Relaxed point defects in Ag2CdGeTe3Se (Cm)

Each is one defect in a periodic cell, named by the atoms that it adds and removes. Nearby atoms may have rearranged, and its site needn't be the most stable one. Unless it was free, the lattice is the bulk crystal's, which may come from another functional.

Ge in place of one Se atom (Ag12Cd6Ge7Se5Te18, charge -2), relaxed in r2SCAN+rVV10:
48
Lattice="-4.2892 -8.8463 6.2321 4.2892 -8.8463 -6.2321 8.7866 -4.4231 6.2556" pbc="T T T"
Ge 4.27 -8.813 -5.006
Ge 2.475 -8.867 -3.403
Cd 6.293 -8.867 -3.402
Te 2.117 -10.884 -1.685
Te 2.155 -6.844 -1.681
Te 6.545 -11.191 -1.647
Ag 4.285 -11.229 -0.069
Ag 4.259 -15.35 0.013
Ag 8.704 -10.995 0.031
Ag 4.288 -6.495 0.007
Ag -0.066 -15.449 0.156
Ag -0.096 -2.228 0.255
Te 4.604 -8.876 1.39
Te 0.326 -4.602 1.448
Te 4.582 -17.67 1.46
Te 8.93 -13.277 1.533
Te 0.288 -13.11 1.457
Se 4.283 -13.257 1.605
Se 8.65 -8.902 1.625
Se -0.055 -8.817 1.613
Se 4.333 -4.428 1.617
Ge 6.697 -17.694 2.999
Cd 2.264 -8.864 3.013
Ge 6.678 -8.829 3.026
Cd -2.071 -4.38 3.01
Cd -2.094 -13.312 3.056
Ge 2.355 -13.292 3.055
Cd 6.578 -13.272 3.06
Ge -1.995 -8.846 3.051
Ge 2.388 -4.438 3.06
Te 6.654 -19.728 4.637
Te 6.511 -15.647 4.622
Te 2.23 -15.368 4.6
Te 2.172 -11.208 4.622
Te -2.229 -10.929 4.606
Te 6.473 -10.89 4.624
Te -2.191 -6.74 4.578
Te 2.227 -6.528 4.627
Te 6.688 -6.777 4.652
Ag 8.702 -11.294 6.122
Ag 8.698 -15.23 6.2
Ag 4.431 -6.707 6.233
Ag 4.335 -15.638 6.343
Ag -0.063 -11.164 6.276
Ag 4.287 -10.905 6.335
Te 4.713 -13.269 7.693
Se 4.388 -8.797 7.839
Cd 2.338 -13.251 9.317

Ge in place of one Te atom (Ag12Cd6Ge7Se6Te17, charge -2), loosely relaxed in r2SCAN+rVV10:
48
Lattice="-4.2892 -8.8463 6.2321 4.2892 -8.8463 -6.2321 8.7866 -4.4231 6.2556" pbc="T T T"
Se 4.267 -8.836 -4.646
Ge 2.303 -8.842 -3.268
Te 6.511 -11.097 -1.774
Te 2.116 -10.889 -1.651
Te 2.102 -6.778 -1.67
Ag 4.338 -11.079 -0.061
Ag 8.629 -10.931 -0.053
Ag 4.327 -6.578 -0.083
Ag 4.198 -15.408 0.387
Te 0.279 -13.262 1.448
Te 8.986 -13.259 1.408
Te 4.526 -8.828 1.544
Te 0.315 -4.433 1.459
Se 4.301 -13.143 1.573
Se -0.047 -8.859 1.632
Se 8.604 -8.842 1.566
Se 4.332 -4.521 1.565
Cd 2.627 -17.699 2.614
Ge 6.571 -17.716 2.785
Cd 6.597 -13.324 3.001
Ge -2.009 -8.856 3.043
Ge 6.685 -8.852 3.037
Cd -2.077 -4.44 3.025
Ge 2.38 -13.214 3.101
Ge 2.417 -4.474 3.089
Cd 2.197 -8.837 3.243
Te 6.59 -19.721 4.547
Te 6.585 -15.692 4.522
Te 2.224 -15.453 4.468
Te -2.158 -10.936 4.614
Te 6.532 -10.939 4.604
Te -2.103 -6.791 4.632
Te 6.536 -6.771 4.604
Te 2.01 -11.198 4.799
Te 2.014 -6.466 4.786
Ag 4.354 -15.596 6.18
Ag 4.299 -6.789 6.24
Ag 8.71 -20.018 6.259
Ag 8.676 -15.362 6.284
Ag 8.688 -11.193 6.301
Ag 4.3 -10.89 6.258
Ag 8.682 -6.514 6.296
Ag -0.133 -11.117 6.576
Ge 0.516 -8.846 7.323
Te 4.725 -13.271 7.655
Se 4.44 -8.837 7.864
Cd 6.645 -17.678 9.22
Cd 2.329 -13.231 9.245

Ge in place of one Te atom (Ag12Cd6Ge7Se6Te17, charge -1, atomic moments summing to 0.6 μB), relaxed in r2SCAN+rVV10:
48
Lattice="-4.2892 -8.8463 6.2321 4.2892 -8.8463 -6.2321 8.7866 -4.4231 6.2556" pbc="T T T"
Se 4.279 -8.84 -4.611
Ge 2.32 -8.849 -3.228
Te 6.48 -11.109 -1.718
Te 2.143 -10.898 -1.617
Te 2.132 -6.781 -1.636
Ag 4.336 -11.187 0.032
Ag 8.607 -10.93 -0.007
Ag 4.323 -6.481 0.019
Ag 4.154 -15.412 0.159
Te 0.286 -13.27 1.427
Te 9.017 -13.259 1.425
Te 0.323 -4.427 1.448
Te 4.584 -8.832 1.476
Se 4.308 -13.274 1.608
Se -0.04 -8.858 1.605
Se 8.632 -8.83 1.576
Se 4.338 -4.396 1.599
Cd 2.6 -17.699 2.709
Ge 6.587 -17.696 2.822
Cd 6.644 -13.3 3.029
Ge -1.999 -8.861 3.01
Ge 6.707 -8.843 3.033
Cd -2.055 -4.417 3.03
Ge 2.356 -13.275 3.079
Cd 2.238 -8.841 3.132
Ge 2.397 -4.426 3.084
Te 6.568 -15.676 4.536
Te 2.187 -15.441 4.517
Te 6.543 -19.699 4.558
Te -2.225 -10.929 4.588
Te 6.536 -10.92 4.604
Te -2.204 -6.807 4.6
Te 6.516 -6.768 4.604
Te 2.097 -11.203 4.7
Te 2.098 -6.485 4.711
Ag 4.341 -15.592 6.188
Ag 8.639 -20.045 6.29
Ag 8.678 -15.362 6.266
Ag 8.693 -11.19 6.285
Ag 4.311 -10.893 6.268
Ag 4.306 -6.794 6.29
Ag 8.639 -6.494 6.316
Ag -0.141 -11.114 6.363
Ge 0.461 -8.844 7.388
Te 4.725 -13.271 7.646
Se 4.438 -8.851 7.879
Cd 6.666 -17.713 9.23
Cd 2.367 -13.226 9.279

Ge in place of one Ag atom (Ag11Cd6Ge7Se6Te18, charge +3), relaxed in r2SCAN+rVV10:
48
Lattice="-4.2892 -8.8463 6.2321 4.2892 -8.8463 -6.2321 8.7866 -4.4231 6.2556" pbc="T T T"
Se 4.272 -8.662 -4.767
Te 6.543 -11.15 -1.667
Te 2.208 -10.813 -1.654
Te 2.079 -6.72 -1.596
Ag 4.363 -11.17 0.004
Ag 8.612 -10.979 0.119
Ag 4.228 -6.493 0.081
Ag 4.315 -15.453 0.239
Te 8.975 -13.354 1.394
Te 0.259 -13.299 1.363
Te 4.639 -8.844 1.427
Te 0.287 -4.336 1.414
Se 4.344 -13.257 1.558
Se -0.087 -8.849 1.606
Se 8.601 -8.823 1.57
Se 4.324 -4.424 1.644
Cd 2.421 -17.642 2.991
Ge 2.451 -13.339 3.014
Cd 6.634 -13.267 3.031
Ge 10.979 -13.148 3.04
Ge 6.692 -8.876 3.043
Cd 10.841 -8.865 3.012
Cd 2.28 -8.828 2.993
Ge 2.363 -4.405 3.029
Ge 6.834 -17.653 3.052
Cd 6.622 -4.575 3.051
Te 2.13 -11.244 4.494
Te 6.512 -15.626 4.628
Te 2.128 -15.36 4.594
Te -2.176 -10.946 4.593
Te 6.556 -10.941 4.611
Te 2.075 -6.482 4.59
Te 6.599 -19.803 4.724
Te -2.051 -6.774 4.663
Te 6.502 -6.848 4.671
Ge 8.822 -19.976 6.198
Ag 8.719 -15.306 6.186
Ag -0.022 -11.299 6.207
Ag 4.289 -10.935 6.158
Ag 4.222 -6.863 6.218
Ag 4.272 -15.574 6.267
Ag 8.683 -6.403 6.252
Ag 8.65 -11.142 6.358
Te 4.655 -13.232 7.667
Te 0.492 -9.008 7.672
Se 4.425 -8.91 7.828
Ge 6.73 -13.358 9.229
Cd 6.702 -8.715 9.231

Ge in place of one Ag atom (Ag11Cd6Ge7Se6Te18, charge +1), relaxed in r2SCAN+rVV10:
48
Lattice="-4.2892 -8.8463 6.2321 4.2892 -8.8463 -6.2321 8.7866 -4.4231 6.2556" pbc="T T T"
Se 4.345 -9.107 -4.425
Ge 2.322 -8.901 -3.131
Te 2.125 -6.783 -1.633
Te 6.6 -11.26 -1.525
Te 2.099 -10.937 -1.531
Ag 4.201 -15.288 0.032
Ag 4.328 -11.156 0.008
Ag 8.833 -10.945 0.046
Ag 4.225 -6.489 0.08
Te 4.594 -17.649 1.367
Te 0.322 -13.267 1.368
Te 9.095 -13.288 1.447
Te 4.656 -8.834 1.432
Te 0.263 -4.443 1.437
Se 4.347 -13.231 1.588
Se -0.105 -8.838 1.647
Se 8.687 -8.849 1.59
Se 4.267 -4.391 1.602
Ge 6.705 -17.601 2.907
Ge 2.426 -13.299 3.022
Cd 6.684 -13.244 2.996
Ge 6.74 -8.851 3.022
Cd 2.272 -8.845 3.009
Ge 2.338 -4.418 3.044
Cd 2.403 -17.738 3.172
Te 6.63 -19.692 4.456
Te 6.493 -15.604 4.557
Te 2.143 -15.328 4.623
Te 2.159 -11.221 4.563
Te -2.18 -10.932 4.59
Te 6.562 -10.91 4.6
Te 6.519 -6.77 4.577
Te -2.219 -6.713 4.562
Te 2.124 -6.497 4.59
Ag 4.32 -10.912 6.213
Ag 4.288 -6.712 6.212
Ag 8.662 -6.549 6.222
Ge 8.674 -20.192 6.34
Ag 4.3 -15.628 6.267
Ag 8.593 -15.281 6.257
Ag -0.023 -11.175 6.261
Ag 8.692 -11.213 6.286
Te 4.691 -13.256 7.613
Se 4.366 -8.809 7.746
Cd 6.694 -17.713 9.246
Cd 2.316 -13.309 9.185
Cd 6.633 -8.722 9.198
Ge 6.708 -13.295 9.271

Ge in place of one Ag atom (Ag11Cd6Ge7Se6Te18, charge +2, atomic moments summing to 0.7 μB), relaxed in r2SCAN+rVV10:
48
Lattice="-4.2892 -8.8463 6.2321 4.2892 -8.8463 -6.2321 8.7866 -4.4231 6.2556" pbc="T T T"
Se 4.273 -8.862 -4.602
Ge 2.246 -8.817 -3.172
Te 6.547 -11.203 -1.608
Te 2.148 -10.889 -1.6
Te 2.106 -6.762 -1.609
Ag 4.329 -11.17 0.017
Ag 4.28 -15.357 0.133
Ag 8.69 -10.956 0.094
Ag 4.234 -6.49 0.085
Te 4.682 -17.742 1.41
Te 0.293 -13.271 1.382
Te 9.021 -13.32 1.424
Te 4.652 -8.84 1.428
Te 0.279 -4.401 1.427
Se 4.344 -13.242 1.588
Se -0.084 -8.854 1.618
Se 8.648 -8.829 1.582
Se 4.294 -4.397 1.611
Ge 6.765 -17.631 2.991
Ge 2.435 -13.315 3.031
Cd 6.659 -13.255 3.026
Ge -2.054 -8.914 2.986
Ge 6.719 -8.863 3.031
Cd 2.284 -8.842 3.001
Ge 2.356 -4.415 3.035
Cd 2.379 -17.694 3.068
Te 2.149 -11.229 4.54
Te 6.576 -19.759 4.585
Te 6.504 -15.619 4.602
Te 2.137 -15.348 4.608
Te -2.194 -10.943 4.591
Te 6.557 -10.92 4.61
Te -2.083 -6.751 4.578
Te 6.526 -6.807 4.617
Te 2.126 -6.492 4.591
Ge 8.782 -20.066 6.24
Ag 8.657 -15.303 6.226
Ag -0.035 -11.215 6.225
Ag 4.304 -10.915 6.189
Ag 4.283 -6.786 6.215
Ag 4.286 -15.592 6.267
Ag 8.673 -11.185 6.316
Ag 8.669 -6.489 6.271
Te 4.683 -13.239 7.635
Se 4.386 -8.857 7.791
Cd 2.324 -13.365 9.22
Cd 6.664 -8.732 9.206
Cd 6.627 -17.723 9.251

Ge in place of one Cd atom (Ag12Cd5Ge7Se6Te18, charge +2), relaxed in r2SCAN+rVV10:
48
Lattice="-4.2892 -8.8463 6.2321 4.2892 -8.8463 -6.2321 8.7866 -4.4231 6.2556" pbc="T T T"
Se 4.386 -8.839 -4.575
Ge 2.304 -8.818 -3.116
Te 6.462 -11.089 -1.682
Te 2.102 -10.926 -1.626
Te 2.113 -6.741 -1.594
Ag 4.217 -15.365 0.024
Ag 4.265 -11.126 0.041
Ag 8.584 -10.934 0.065
Ag 4.273 -6.538 0.072
Te 0.248 -13.285 1.387
Te 9.081 -13.27 1.438
Te 0.24 -4.387 1.405
Te 4.471 -17.68 1.524
Te 4.62 -8.838 1.513
Se 4.309 -13.265 1.558
Se -0.065 -8.851 1.592
Se 8.635 -8.838 1.602
Se 4.308 -4.404 1.587
Ge 2.34 -13.278 2.941
Ge 2.197 -17.704 3.035
Cd 6.642 -13.257 3.007
Ge -2.028 -8.879 2.987
Ge 2.333 -4.423 2.958
Ge 6.682 -17.723 3.135
Cd 2.207 -8.852 3.064
Ge 6.733 -8.847 3.077
Te 2.154 -15.466 4.526
Te -2.179 -6.788 4.527
Te 6.521 -15.603 4.619
Te 2.2 -11.284 4.618
Te -2.151 -10.926 4.572
Te 6.549 -10.933 4.619
Te 2.177 -6.421 4.629
Te 6.533 -19.813 4.674
Te 6.552 -6.793 4.675
Ag 4.288 -15.617 6.245
Ag 8.758 -20.073 6.272
Ag 8.672 -15.348 6.288
Ag 8.673 -11.176 6.318
Ag -0.024 -11.146 6.27
Ag 4.348 -10.927 6.287
Ag 4.317 -6.76 6.29
Ag 8.755 -6.455 6.27
Te 4.662 -13.284 7.655
Se 4.248 -8.848 7.838
Cd 6.655 -17.694 9.246
Cd 6.619 -8.843 9.229
Cd 2.317 -13.316 9.287

Cd in place of one Ag atom (Ag23Cd13Ge12Se12Te36, charge +1), relaxed in r2SCAN+rVV10:
96
Lattice="-0.0694 13.2694 -6.24 -8.5783 0 12.4643 8.856 0 12.4956" pbc="T T T"
Se -0.111 13.264 -4.624
Te -2.222 11.212 -1.654
Te 2.115 10.931 -1.635
Cd -0.033 2.081 -0.025
Ag -0.102 6.796 0.002
Ag -0.095 10.919 0.032
Te 0.292 13.266 1.412
Te 0.263 4.469 1.468
Se -0.054 8.841 1.605
Se -4.432 13.268 1.603
Se 4.292 13.265 1.607
Ge -2.036 0.025 3.03
Cd -2.154 4.442 3.035
Cd 2.285 8.85 3
Ge -2.001 8.85 3.016
Ge -6.38 13.225 2.994
Cd -2.081 13.267 2.994
Ge 2.356 13.267 3.034
Ge 2.394 4.404 3.054
Te -2.172 2.087 4.613
Te 2.188 2.338 4.619
Te 2.181 6.489 4.597
Te -2.163 6.789 4.604
Te -2.161 10.923 4.589
Te 6.546 10.908 4.614
Te -6.516 11.178 4.584
Te 2.189 11.194 4.601
Ag -4.371 10.905 6.247
Ag -4.401 2.071 6.271
Ag 4.34 2.065 6.275
Ag -0.028 2.348 6.278
Ag -0.027 6.49 6.271
Ag -4.386 6.776 6.258
Ag 4.323 6.766 6.27
Ag 4.325 10.9 6.265
Ag -0.026 11.193 6.264
Te -3.983 4.421 7.635
Te 0.365 8.842 7.642
Te -3.98 13.249 7.635
Te 4.711 13.252 7.648
Te 4.729 4.411 7.66
Se 0.012 4.421 7.847
Se -4.351 8.845 7.836
Se 4.364 8.836 7.848
Se 0.009 13.265 7.837
Cd 2.345 4.425 9.243
Cd -6.364 4.496 9.182
Cd -2.005 8.843 9.223
Ge -6.291 8.862 9.248
Cd 6.699 8.859 9.239
Cd 2.331 13.265 9.242
Ge -1.924 4.427 9.267
Ge 6.805 4.462 9.256
Ge 2.424 8.843 9.267
Ge -1.919 13.264 9.264
Te -6.342 2.1 10.775
Te 2.274 2.079 10.841
Te -2.082 2.345 10.827
Te 6.58 2.33 10.804
Te -2.094 6.503 10.832
Te -6.448 6.79 10.827
Te 2.258 6.77 10.837
Te 2.266 10.92 10.838
Te -2.096 11.189 10.825
Te 6.61 6.508 10.852
Ag 0.056 2.062 12.496
Ag -4.257 2.349 12.54
Ag 4.395 2.338 12.538
Ag -4.307 6.503 12.488
Ag 4.389 6.502 12.509
Ag 0.043 6.768 12.5
Ag 0.042 10.904 12.491
Ag -4.312 11.196 12.489
Ag 4.407 11.201 12.505
Te 0.426 4.414 13.879
Te -3.926 8.849 13.88
Te 4.794 8.85 13.887
Te 0.419 13.267 13.872
Se -4.277 4.434 14.071
Se 4.421 4.428 14.083
Se 0.076 8.842 14.077
Cd -1.953 13.202 15.436
Cd -6.237 0 15.487
Cd -1.928 4.418 15.476
Ge 2.481 4.425 15.506
Ge -1.86 8.834 15.497
Cd 2.415 8.831 15.458
Te -2.033 2.072 17.07
Te 2.34 2.346 17.071
Te 2.337 6.501 17.077
Te -2.031 6.766 17.074
Ag 0.118 2.349 18.723
Ag 0.119 6.51 18.733
Ag 0.12 11.202 18.723
Te 0.494 8.857 20.129
Se 0.16 4.422 20.303

Ag in place of one Cd atom (Ag25Cd11Ge12Se12Te36, charge -1), relaxed in r2SCAN+rVV10:
96
Lattice="-0.0694 13.2694 -6.24 -8.5783 0 12.4643 8.856 0 12.4956" pbc="T T T"
Te 2.142 10.973 -1.682
Te -2.212 11.211 -1.651
Ag -0.083 6.762 0.034
Ag -0.036 10.907 -0.013
Ag -0.097 2.045 0.057
Te 0.303 4.413 1.427
Se -0.033 0 1.644
Se -0.062 8.852 1.592
Se 4.294 13.266 1.601
Ge -1.983 0.004 2.99
Cd -2.068 4.406 3.002
Cd 2.277 8.845 2.984
Ge -1.991 8.85 3.024
Ge 2.361 4.398 3.073
Te 2.213 2.287 4.545
Te -2.147 2.064 4.596
Te 2.2 6.518 4.6
Te -2.17 6.769 4.592
Te -2.182 10.926 4.598
Te 6.567 10.926 4.606
Te -6.531 11.2 4.598
Te 2.195 11.195 4.585
Ag -4.36 2.067 6.245
Ag 0.041 2.369 6.226
Ag -0.029 11.207 6.247
Ag 4.306 2.072 6.255
Ag -0.023 6.501 6.255
Ag -4.386 6.771 6.269
Ag 4.339 6.77 6.274
Ag -4.389 10.943 6.279
Ag 4.341 10.924 6.259
Te 0.352 0.001 7.636
Te -3.993 4.413 7.645
Te 0.357 8.856 7.65
Te 4.725 4.41 7.65
Se -4.347 0.002 7.839
Se 0.012 4.424 7.829
Se -4.362 8.845 7.84
Se 4.374 8.852 7.849
Cd -2.004 0.004 9.235
Cd -6.366 4.414 9.23
Cd 2.347 4.423 9.224
Cd -2.028 8.861 9.231
Ag -6.329 13.254 9.202
Ge -6.287 0.004 9.265
Ge 2.42 0.003 9.256
Ge -1.92 4.424 9.261
Ge 6.786 4.428 9.276
Ge -6.286 8.868 9.298
Ge 2.429 8.853 9.264
Cd 6.72 8.864 9.251
Te -6.454 2.077 10.841
Te 2.266 2.082 10.832
Te 6.644 2.349 10.845
Te -2.106 2.353 10.836
Te -2.098 6.506 10.832
Te 6.631 6.509 10.849
Te -6.448 6.755 10.825
Te 2.271 6.772 10.834
Te 2.273 10.927 10.843
Te -2.083 11.211 10.822
Ag 0.044 2.071 12.495
Ag -4.309 2.344 12.523
Ag 4.417 2.349 12.499
Ag -4.314 6.496 12.508
Ag 4.412 6.5 12.515
Ag 0.046 6.775 12.503
Ag 0.051 10.929 12.497
Ag -4.321 11.194 12.467
Ag 4.427 11.208 12.5
Te -3.944 0.003 13.897
Te 4.765 0.001 13.905
Te 0.425 4.419 13.893
Te -3.921 8.859 13.874
Te 4.792 8.855 13.902
Se 0.097 0.003 14.079
Se -4.287 4.43 14.09
Se 4.445 4.419 14.09
Se 0.081 8.852 14.082
Ge -1.877 0.005 15.46
Cd 2.408 0.007 15.475
Cd -1.955 4.408 15.483
Ge 2.5 4.425 15.505
Ge -1.864 8.844 15.502
Cd 2.42 8.86 15.486
Te -2.025 2.063 17.073
Te 2.345 2.355 17.082
Te 2.334 6.501 17.08
Te -2.012 6.768 17.078
Ag 0.118 2.347 18.73
Ag 0.125 6.501 18.762
Ag 0.102 11.223 18.78
Te 0.505 0.004 20.133
Te 0.516 8.849 20.142
Se 0.151 4.413 20.324
Cd -1.881 0.003 21.703
